Relaxed surfaces of PdMn3Fe4 (P4mm)

Miller indices refer to the conventional cell with roughly a = 4.2 Å, c = 6.0 Å. A slab's termination, or an adsorbate's site, needn't be the most stable one. Unless it was free, the lattice is the bulk crystal's, which may come from another functional.

A (001) slab (8 Fe, 6 Mn and 2 Pd atoms, net moment 0.2 μB), relaxed in r2SCAN with the first 8 atoms held:
16
Lattice="4.2385 0 0 0 4.2385 0 0 0 24.549" pbc="T T F"
Fe 2.119 2.119 9.92
Fe 0 0 10.001
Mn 2.119 0 11.492
Mn 0 2.119 11.492
Pd 0 0 13.074
Mn 2.119 2.119 13.057
Fe 2.119 0 14.681
Fe 0 2.119 14.681
Mn 2.119 2.119 7.056
Pd 0 0 7.192
Fe 2.119 0 8.736
Fe 0 2.119 8.736
Fe 2.119 2.119 15.832
Fe 0 0 15.911
Mn 2.119 0 17.427
Mn 0 2.119 17.427

A (100) slab (24 Fe, 18 Mn and 6 Pd atoms), relaxed in r2SCAN with the first 16 atoms held:
48
Lattice="4.2385 0 0 0 11.8332 0 0 0 24.8762" pbc="T T F"
Pd 0 0.012 11.378
Fe 2.119 1.619 11.378
Fe 0 2.856 11.378
Mn 2.119 4.347 11.378
Pd 0 5.929 11.378
Fe 2.119 7.536 11.378
Fe 0 8.773 11.378
Mn 2.119 10.264 11.378
Fe 0 1.619 13.498
Fe 2.119 2.775 13.498
Mn 0 4.347 13.498
Mn 2.119 5.912 13.498
Fe 0 7.536 13.498
Fe 2.119 8.692 13.498
Mn 0 10.264 13.498
Mn 2.119 11.828 13.498
Fe 2.119 1.531 7.128
Mn 2.119 4.349 7.05
Fe 2.119 7.448 7.128
Mn 2.119 10.265 7.05
Pd 0 0.006 7.248
Pd 0 5.923 7.248
Fe 0 2.83 7.255
Fe 0 8.746 7.255
Fe 2.119 2.779 9.191
Mn 2.119 5.906 9.238
Fe 2.119 8.696 9.191
Mn 2.119 11.823 9.238
Fe 0 1.615 9.292
Mn 0 4.35 9.295
Fe 0 7.531 9.292
Mn 0 10.266 9.295
Pd 0 0.003 15.587
Fe 2.119 1.619 15.62
Fe 0 2.879 15.593
Mn 2.119 4.368 15.626
Pd 0 5.92 15.587
Fe 2.119 7.536 15.62
Fe 0 8.796 15.593
Mn 2.119 10.285 15.626
Fe 0 1.631 17.633
Fe 0 7.547 17.633
Fe 2.119 2.799 17.686
Mn 0 4.361 17.73
Fe 2.119 8.716 17.686
Mn 0 10.278 17.73
Mn 2.119 0.036 17.759
Mn 2.119 5.952 17.759

A (112) slab (40 Fe, 30 Mn and 10 Pd atoms), relaxed in r2SCAN with the first 16 atoms held:
80
Lattice="5.9941 0 0 0 16.8447 0 0 0 22.9319" pbc="T T F"
Mn 1.499 1.988 11.417
Mn 4.496 1.988 11.417
Fe 0 8.239 11.351
Fe 2.997 8.296 11.409
Mn 1.499 10.41 11.417
Mn 4.496 10.41 11.417
Fe 0 16.661 11.351
Fe 2.997 16.718 11.409
Pd 0 4.165 11.49
Mn 2.997 4.153 11.478
Pd 0 12.587 11.49
Mn 2.997 12.575 11.478
Fe 1.499 6.361 11.581
Fe 4.496 6.361 11.581
Fe 1.499 14.783 11.581
Fe 4.496 14.783 11.581
Mn 1.577 6.053 7.144
Mn 4.417 6.053 7.144
Mn 1.577 14.476 7.144
Mn 4.417 14.476 7.144
Fe 0 3.938 7.229
Fe 0 12.361 7.229
Fe 2.997 3.854 7.257
Mn 2.997 8.339 7.293
Fe 2.997 12.277 7.257
Mn 2.997 16.761 7.293
Fe 1.393 2.035 7.399
Fe 4.601 2.035 7.399
Pd 0 8.219 7.391
Fe 1.393 10.458 7.399
Fe 4.601 10.458 7.399
Pd 0 16.642 7.391
Fe 2.997 1.951 9.238
Fe 2.997 10.374 9.238
Fe 0 1.991 9.346
Mn 1.495 4.08 9.31
Mn 4.499 4.08 9.31
Mn 0 6.259 9.337
Fe 0 10.414 9.346
Mn 1.495 12.502 9.31
Mn 4.499 12.502 9.31
Mn 0 14.682 9.337
Pd 2.997 6.286 9.375
Pd 2.997 14.708 9.375
Fe 1.513 0.062 9.483
Fe 4.481 0.062 9.483
Fe 1.513 8.484 9.483
Fe 4.481 8.484 9.483
Fe 2.997 6.118 13.487
Fe 0 6.182 13.533
Mn 1.504 8.289 13.502
Mn 4.491 8.289 13.502
Fe 2.997 14.541 13.487
Fe 0 14.604 13.533
Mn 1.504 16.711 13.502
Mn 4.491 16.711 13.502
Mn 0 2.039 13.616
Pd 2.997 2.053 13.579
Mn 0 10.461 13.616
Pd 2.997 10.475 13.579
Fe 1.496 4.236 13.681
Fe 4.498 4.236 13.681
Fe 1.496 12.659 13.681
Fe 4.498 12.659 13.681
Fe 0 4.01 15.501
Fe 0 12.432 15.501
Pd 0 0.045 15.605
Mn 2.997 0.011 15.629
Fe 2.997 4.082 15.578
Mn 1.485 6.233 15.633
Mn 4.509 6.233 15.633
Mn 2.997 8.434 15.629
Pd 0 8.468 15.605
Fe 2.997 12.505 15.578
Mn 1.485 14.655 15.633
Mn 4.509 14.655 15.633
Fe 1.548 2.185 15.792
Fe 4.447 2.185 15.792
Fe 1.548 10.607 15.792
Fe 4.447 10.607 15.792

A (110) slab (32 Fe, 24 Mn and 8 Pd atoms), relaxed in r2SCAN with the first 32 atoms held:
64
Lattice="5.9941 0 0 0 11.8332 0 0 0 24.7697" pbc="T T F"
Fe 1.499 1.619 10.137
Fe 4.496 1.619 10.137
Mn 1.499 4.347 10.137
Mn 4.496 4.347 10.137
Fe 1.499 7.536 10.137
Fe 4.496 7.536 10.137
Mn 1.499 10.264 10.137
Mn 4.496 10.264 10.137
Pd 0 0.012 11.636
Fe 2.997 2.775 11.636
Fe 0 2.856 11.636
Pd 0 5.929 11.636
Mn 2.997 5.912 11.636
Fe 2.997 8.692 11.636
Fe 0 8.773 11.636
Mn 2.997 11.828 11.636
Fe 1.499 1.619 13.134
Fe 4.496 1.619 13.134
Mn 1.499 4.347 13.134
Mn 4.496 4.347 13.134
Fe 1.499 7.536 13.134
Fe 4.496 7.536 13.134
Mn 1.499 10.264 13.134
Mn 4.496 10.264 13.134
Pd 2.997 0.012 14.633
Fe 0 2.775 14.633
Fe 2.997 2.856 14.633
Mn 0 5.912 14.633
Pd 2.997 5.929 14.633
Fe 0 8.692 14.633
Fe 2.997 8.773 14.633
Mn 0 11.828 14.633
Mn 1.478 4.385 7.103
Mn 4.517 4.385 7.103
Mn 1.478 10.301 7.103
Mn 4.517 10.301 7.103
Fe 1.494 1.598 7.242
Fe 4.5 1.598 7.242
Fe 1.494 7.515 7.242
Fe 4.5 7.515 7.242
Mn 0 0.001 8.648
Fe 0 2.791 8.608
Fe 2.997 2.857 8.611
Mn 0 5.917 8.648
Pd 2.997 5.91 8.593
Fe 0 8.708 8.608
Fe 2.997 8.774 8.611
Pd 2.997 11.826 8.593
Fe 1.555 1.593 16.127
Fe 4.439 1.593 16.127
Mn 1.504 4.35 16.127
Mn 4.49 4.35 16.127
Fe 1.555 7.51 16.127
Fe 4.439 7.51 16.127
Mn 1.504 10.266 16.127
Mn 4.49 10.266 16.127
Pd 0 0.064 17.513
Fe 0 2.753 17.522
Fe 2.997 2.813 17.549
Pd 0 5.981 17.513
Fe 0 8.669 17.522
Fe 2.997 8.729 17.549
Mn 2.997 5.898 17.742
Mn 2.997 11.814 17.742
